Relaxed structures from a DFT study of the aqueous equilibrium [CrCl(H2O)5]²⁺ + Cl⁻ ⇌ [CrCl2(H2O)4]⁺ + H2O

They can include metastable forms and fragments. Learned potentials proposed many of the starting structures.

A dissolved species (1 Cl, 1 Cr, 10 H and 5 O atoms, charge +2, quartet), relaxed in B3LYP-D4 in a continuum of water:
17
pbc="F F F"
Cr 0.16 0.227 -0.052
Cl 1.235 2.164 -0.56
O -1.592 0.958 -0.699
O -0.767 -1.53 0.413
O -0.274 0.791 1.832
O 0.446 -0.589 -1.873
O 1.861 -0.601 0.615
H 1.36 -0.79 -2.142
H 1.9 -1.574 0.633
H -1.181 -2.024 -0.316
H -1.735 1.921 -0.686
H -0.814 1.593 1.948
H 0.02 -0.15 -2.631
H -1.403 -1.522 1.15
H 0.473 0.866 2.454
H -2.402 0.546 -0.347
H 2.711 -0.287 0.259

A dissolved species (1 Cl, 1 Cr, 10 H and 5 O atoms, charge +2, quartet), relaxed in B3LYP-D4 in a continuum of water:
17
pbc="F F F"
Cr -0.09 0.218 -0.204
Cl -1.019 1.303 -1.968
O -0.631 1.599 1.16
O 1.632 1.233 -0.433
O 0.801 -0.758 1.344
O 0.583 -1.28 -1.374
O -1.813 -0.734 0.195
H -1.58 1.787 1.267
H -0.173 2.458 1.131
H 2.437 0.796 -0.101
H 1.849 1.594 -1.311
H 0.439 -0.601 2.235
H 0.971 -1.714 1.272
H 0.396 -1.225 -2.328
H 0.348 -2.185 -1.1
H -2.401 -0.963 -0.546
H -1.749 -1.526 0.76

A dissolved species (1 Cl, 1 Cr, 10 H and 5 O atoms, charge +2, quartet), relaxed in B3LYP-D4 in a continuum of water:
17
pbc="F F F"
Cr -0.172 0.22 -0.229
Cl -1.095 1.328 -1.988
O -0.8 1.58 1.119
O 1.53 1.28 -0.391
O 0.657 -0.844 1.293
O 0.563 -1.219 -1.436
O -1.88 -0.784 0.111
H -0.113 2.08 1.594
H -1.442 1.277 1.785
H 2.355 0.814 -0.163
H 1.697 1.755 -1.225
H 0.796 -0.377 2.136
H 1.478 -1.336 1.108
H 0.453 -1.096 -2.396
H 0.285 -2.133 -1.243
H -2.508 -0.893 -0.625
H -1.805 -1.65 0.552

A dissolved species with 12 outer waters (1 Cl, 1 Cr, 34 H and 17 O atoms, charge +2, quartet), relaxed in B3LYP-D4 in a continuum of water:
53
pbc="F F F"
Cr -0.538 0.894 -0.706
Cl -1.249 2.433 -2.332
O -0.822 2.181 0.796
O 1.347 1.561 -0.888
O 0.05 -0.485 0.599
O -0.2 -0.467 -2.147
O -2.429 0.294 -0.435
H -0.02 2.694 1.118
H -1.269 1.819 1.611
H 2.07 0.981 -0.519
H 1.615 1.816 -1.814
H 0.227 -0.251 1.559
H 0.765 -1.125 0.351
H -0.72 -0.394 -2.99
H -0.179 -1.43 -1.901
H -2.917 -0.095 -1.222
H -2.591 -0.297 0.345
O 1.964 -2.367 0.266
H 1.747 -2.682 1.179
H 1.39 -2.856 -0.361
O -1.682 -0.274 -4.384
H -1.677 0.62 -4.763
H -1.508 -0.875 -5.127
O 1.338 -2.763 2.904
H 0.605 -3.36 3.118
H 0.995 -1.86 3.088
O -0.041 -3.095 -1.54
H -0.828 -3.444 -1.092
H 0.075 -3.659 -2.322
O 1.231 3.522 1.773
H 1.884 2.826 2.03
H 1.681 4.063 1.106
O -2.888 -1.151 1.807
H -3.79 -1.482 1.948
H -2.307 -1.916 1.948
O 0.585 -0.062 3.138
H -0.202 0.472 3.377
H 1.36 0.545 3.081
O 3.261 0.034 0.179
H 2.925 -0.894 0.157
H 4.131 0.026 -0.248
O -3.719 -0.652 -2.533
H -3.932 -1.594 -2.457
H -3.072 -0.591 -3.272
O 2.8 1.411 2.508
H 3.586 1.509 3.066
H 3.085 0.897 1.713
O 1.799 2.345 -3.409
H 0.843 2.475 -3.558
H 2.046 1.621 -4.006
O -1.906 1.127 3.011
H -2.538 1.632 3.544
H -2.38 0.321 2.701

A dissolved species (2 Cl, 1 Cr, 8 H and 4 O atoms, charge +1, quartet), relaxed in B3LYP-D4 in a continuum of water:
15
pbc="F F F"
Cr -0.033 0.091 -0.077
Cl -0.526 1.447 1.721
Cl 0.453 -1.257 -1.884
O 1.709 -0.456 0.807
O -1.035 -1.44 0.798
O -1.747 0.687 -0.995
O 0.918 1.644 -0.983
H -0.764 -2.341 0.549
H 1.745 -0.42 1.779
H 1.61 1.409 -1.626
H -2.164 0.042 -1.593
H 1.304 2.319 -0.397
H 2.082 -1.318 0.548
H -1.098 -1.428 1.769
H -2.454 1.021 -0.415

A dissolved species (2 Cl, 1 Cr, 8 H and 4 O atoms, charge +1, quartet), relaxed in B3LYP-D4 in a continuum of water:
15
pbc="F F F"
Cr 0.003 0.001 -0.005
Cl -1.192 -0.546 1.893
Cl 1.197 0.544 -1.901
O -1.646 -0.333 -1.144
O -0.541 1.945 0.213
O 0.547 -1.944 -0.221
O 1.652 0.338 1.132
H -2.508 -0.233 -0.704
H 2.515 0.165 0.717
H 0.069 2.611 -0.151
H -0.054 -2.609 0.159
H -0.756 2.238 1.117
H -1.705 0.165 -1.979
H 0.747 -2.242 -1.127
H 1.674 -0.1 2.002

A dissolved species with 12 outer waters (2 Cl, 1 Cr, 32 H and 16 O atoms, charge +1, quartet), relaxed in B3LYP-D4 in a continuum of water:
51
pbc="F F F"
Cr -0.906 -0.979 0.223
Cl -1.401 -0.053 2.334
Cl -0.499 -1.957 -1.902
O 0.771 -1.767 0.965
O -1.901 -2.667 0.76
O -2.626 -0.247 -0.495
O -0.001 0.688 -0.364
H -1.465 -3.56 0.555
H 1.517 -1.215 1.331
H 0.993 0.742 -0.419
H -2.576 0.24 -1.377
H -0.317 1.547 0.034
H 1.159 -2.625 0.642
H -2.14 -2.688 1.701
H -3.144 0.376 0.091
O -4.06 1.608 0.772
H -3.744 2.354 0.21
H -3.694 1.786 1.653
O 2.633 1.073 -0.379
H 3.203 0.862 -1.133
H 2.929 0.506 0.374
O -2.615 1.231 -2.676
H -2.67 2.096 -2.21
H -1.714 1.19 -3.069
O -2.864 3.413 -0.969
H -2.021 3.476 -0.461
H -3.135 4.323 -1.161
O -0.693 3.057 0.642
H -1.054 2.961 1.537
H 0.237 3.372 0.765
O 1.83 -4.07 0.131
H 2.221 -3.838 -0.75
H 2.547 -4.433 0.672
O -0.769 -4.941 0.176
H 0.201 -4.753 0.165
H -0.895 -5.615 0.862
O 1.346 1.625 3.119
H 0.473 1.263 2.874
H 1.524 2.333 2.461
O 2.493 -3.137 -2.323
H 1.662 -2.622 -2.323
H 3.198 -2.47 -2.314
O 1.965 3.378 0.992
H 2.353 2.693 0.4
H 2.558 4.143 0.963
O 2.776 -0.315 1.932
H 3.447 -0.75 2.478
H 2.341 0.382 2.496
O -0.045 0.739 -3.65
H 0.6 1.324 -3.222
H -0.025 -0.078 -3.113
